Relaxed surfaces of Ti3B4Si (P-6m2)

Miller indices refer to the conventional cell with roughly a = 3.0 Å, c = 10.4 Å. A slab's termination, or an adsorbate's site, needn't be the most stable one. Unless it was free, the lattice is the bulk crystal's, which may come from another functional.

A (0001) slab (16 B, 4 Si and 12 Ti atoms), relaxed in PBEsol with the first 16 atoms held:
32
Lattice="3 0 0 0 5.1962 0 0 0 33.3993" pbc="T T F"
B 1.5 0.866 12.131
B 0 1.732 12.118
B 0 3.464 12.131
B 1.5 4.33 12.118
Ti 0 0 13.674
Ti 1.5 2.598 13.674
Si 0 1.732 15.691
Si 1.5 4.33 15.691
Ti 0 0 17.708
Ti 1.5 2.598 17.708
B 1.5 0.866 19.251
B 0 1.732 19.264
B 0 3.464 19.251
B 1.5 4.33 19.264
Ti 0 0 20.87
Ti 1.5 2.598 20.87
Ti 0 0 7.382
Ti 1.5 2.598 7.382
B 1.5 0.866 8.905
B 0 1.732 8.903
B 0 3.464 8.905
B 1.5 4.33 8.904
Ti 0 0 10.512
Ti 1.5 2.598 10.512
B 1.5 0.87 22.475
B 0 1.737 22.476
B 0 3.46 22.475
B 1.5 4.326 22.476
Ti 0 0 23.977
Ti 1.499 2.598 24.065
Si 0.012 1.416 26.116
Si 0.001 3.779 26.114

A (10-13) slab (20 B, 5 Si and 15 Ti atoms), relaxed in PBEsol with the first 11 atoms held:
40
Lattice="3 0 0 1.5 12.9632 0 0 0 23.8329" pbc="T T F"
B 1.5 7.504 10.255
B 3 10.602 11.502
Si 3 2.055 11.574
B 1.5 6.472 11.646
Ti 1.5 12.365 11.745
Ti 3 8.277 11.92
Ti 1.5 4.188 12.095
B 1.5 10.091 12.202
B 3 5.942 12.331
B 1.5 9.04 13.578
Si 1.5 0.493 13.65
B 1.5 0.833 7.405
Ti 3 2.454 7.53
Si 3 5.038 7.482
B 1.5 9.674 7.553
Ti 3 11.36 7.793
B 3 0.241 7.95
Ti 1.5 7.289 7.998
B 3 9.063 8.046
B 1.5 12.164 9.387
Si 1.5 3.625 9.452
B 3 8.036 9.546
Ti 1.5 0.969 9.668
Ti 1.5 9.83 9.866
Ti 3 5.766 10.055
B 3 11.648 10.102
B 3 4.919 13.744
Ti 3 10.793 13.827
Ti 1.5 6.718 13.979
Ti 3 2.636 14.152
B 3 8.509 14.284
B 1.5 4.379 14.44
Si 1.5 11.977 15.679
B 3 7.482 15.802
Ti 1.5 9.222 15.819
B 1.5 3.348 15.897
Ti 3 5.172 16.043
Ti 1.5 1.112 16.241
B 1.5 6.873 16.289
B 3 2.725 16.406

A (10-12) slab (20 B, 5 Si and 15 Ti atoms), relaxed in PBEsol with the first 13 atoms held:
40
Lattice="3 0 0 0 11.5885 0 0 0 25.7981" pbc="T T F"
Si 0 3.076 11.351
B 0 7.035 11.399
Ti 1.5 5.267 11.481
Ti 0 0.496 11.995
B 1.5 10.306 12.071
Ti 1.5 8.094 12.899
B 0 9.929 12.851
B 0 6.269 12.953
Si 1.5 1.911 13.673
B 1.5 5.87 13.721
Ti 0 4.102 13.804
Ti 1.5 10.92 14.317
B 0 9.141 14.393
B 1.5 1.176 7.493
Ti 0 2.78 7.464
B 0 0.666 8.132
Ti 1.5 10.409 8.291
B 0 8.709 8.355
Si 1.5 4.254 9.025
B 1.5 8.202 8.959
Ti 0 6.437 9.191
Ti 1.5 1.657 9.713
B 0 11.462 9.719
B 1.5 11.08 10.514
B 1.5 7.441 10.604
Ti 0 9.257 10.601
Ti 0 6.926 15.183
B 1.5 8.747 15.187
B 1.5 5.119 15.288
Si 0 0.776 15.953
Ti 1.5 2.952 16.102
B 0 4.715 16.064
Ti 0 9.708 16.649
B 1.5 7.95 16.808
B 0 7.447 17.42
Ti 1.5 5.777 17.507
B 0 3.983 17.685
Si 1.5 11.408 17.953
B 1.5 3.478 18.307
Ti 0 1.872 18.423

A (11-26) slab (40 B, 10 Si and 30 Ti atoms), relaxed in PBEsol:
80
Lattice="5.1962 0 0 0 13.7221 0 0 0 25.2721" pbc="T T F"
Ti 0.028 2.332 7.446
B 0.852 0.329 7.564
B 4.39 0.326 7.557
Ti 0.013 11.762 7.606
B 0.824 9.635 7.682
B 4.376 9.639 7.689
Si 3.913 4.527 7.768
Ti 5.163 7.449 7.803
Ti 2.616 1.416 8.434
B 1.743 12.958 8.507
B 3.485 12.973 8.516
B 1.728 8.565 8.639
B 3.463 8.571 8.648
Ti 2.603 10.765 8.649
Si 1.677 3.921 8.67
Ti 2.607 6.41 8.917
Ti 0.017 0.415 9.705
B 0.878 12 9.714
B 4.34 11.992 9.704
Si 4.389 2.907 9.833
Ti 0.007 9.785 9.845
B 0.871 7.597 9.869
B 4.33 7.601 9.878
Ti 0.019 5.444 10.005
Ti 2.61 13.146 10.704
B 1.743 10.993 10.834
B 3.472 11.003 10.841
Si 1.834 1.949 10.927
Ti 2.601 8.8 10.915
B 1.737 6.613 11.017
B 3.472 6.604 11.014
Ti 2.612 4.447 11.134
Ti 0.012 12.153 11.871
B 0.877 10.027 11.995
B 4.336 10.015 11.985
Si 4.3 0.921 12.131
B 0.874 5.611 12.147
Ti 0.007 7.811 12.077
B 4.339 5.624 12.16
Ti 0.011 3.446 12.274
Ti 2.609 11.208 12.998
Si 1.702 0.011 13.141
B 1.741 9.031 13.113
B 3.472 9.043 13.125
Ti 2.605 6.844 13.195
B 1.738 4.639 13.287
B 3.476 4.627 13.277
Ti 2.61 2.501 13.401
Ti 0.014 10.207 14.138
B 0.874 8.05 14.258
B 4.335 8.041 14.256
Si 4.432 12.705 14.345
B 0.874 3.651 14.432
B 4.341 3.661 14.439
Ti 0.003 5.854 14.357
Ti 0.012 1.508 14.568
Ti 2.617 9.21 15.267
Ti 2.605 4.87 15.428
B 1.732 7.053 15.394
B 3.469 7.057 15.404
Si 1.791 11.747 15.44
Ti 2.615 0.517 15.567
B 1.742 2.663 15.568
B 3.476 2.654 15.558
Ti 0.009 8.245 16.355
Ti 0.004 3.889 16.624
B 0.865 6.083 16.624
B 4.326 6.089 16.633
Si 4.275 10.733 16.602
B 0.886 1.681 16.756
B 4.341 1.696 16.765
Ti 0.017 13.238 16.838
Ti 2.565 7.205 17.47
Si 1.315 10.127 17.504
B 1.778 5.015 17.583
B 3.422 5.02 17.591
B 1.792 0.606 17.715
B 3.45 0.604 17.708
Ti 2.611 2.892 17.666
Ti 2.626 12.322 17.826

A (0001) slab (32 B, 8 Si and 24 Ti atoms), relaxed in PBEsol:
64
Lattice="3 0 0 0 10.3925 0 0 0 35.4164" pbc="T T F"
Si 0 7.157 7.364
Si 1.5 9.221 7.363
Ti 0 5.273 9.34
Ti 0 10.343 9.324
Ti 1.5 2.608 9.355
Ti 1.5 7.779 9.489
B 1.5 0.871 10.878
B 0 1.734 10.875
B 0 3.469 10.878
B 1.5 4.33 10.88
B 1.5 6.054 10.941
B 1.5 9.538 10.94
B 0 6.927 10.975
B 0 8.67 10.957
Ti 0 0.014 12.524
Ti 1.5 2.6 12.504
Ti 0 5.185 12.526
Ti 1.5 7.798 12.558
B 1.5 0.872 14.139
B 0 1.737 14.126
B 0 3.463 14.14
B 1.5 4.328 14.128
B 0 6.928 14.145
B 1.5 9.533 14.139
B 1.5 6.06 14.153
B 0 8.665 14.158
Ti 0 0.007 15.69
Ti 1.5 2.599 15.686
Ti 0 5.193 15.691
Ti 1.5 7.797 15.695
Si 0 1.737 17.706
Si 1.5 4.334 17.708
Si 0 6.933 17.711
Si 1.5 9.53 17.709
Ti 1.5 2.6 19.721
Ti 0 5.204 19.726
Ti 1.5 7.795 19.731
Ti 0 10.389 19.725
B 1.5 0.864 21.264
B 0 1.731 21.271
B 0 3.469 21.259
B 1.5 4.337 21.277
B 1.5 6.068 21.277
B 0 6.933 21.29
B 0 8.66 21.277
B 1.5 9.524 21.289
Ti 1.5 2.602 22.859
Ti 0 5.21 22.893
Ti 1.5 7.796 22.913
Ti 0 10.381 22.891
B 0 1.73 24.442
B 1.5 0.858 24.475
B 0 3.473 24.46
B 1.5 4.342 24.477
B 1.5 6.067 24.539
B 0 6.93 24.541
B 0 8.666 24.538
B 1.5 9.527 24.536
Ti 1.5 2.583 25.927
Ti 0 0.077 26.076
Ti 0 5.147 26.093
Ti 1.5 7.804 26.061
Si 0 1.961 28.052
Si 1.5 4.025 28.053
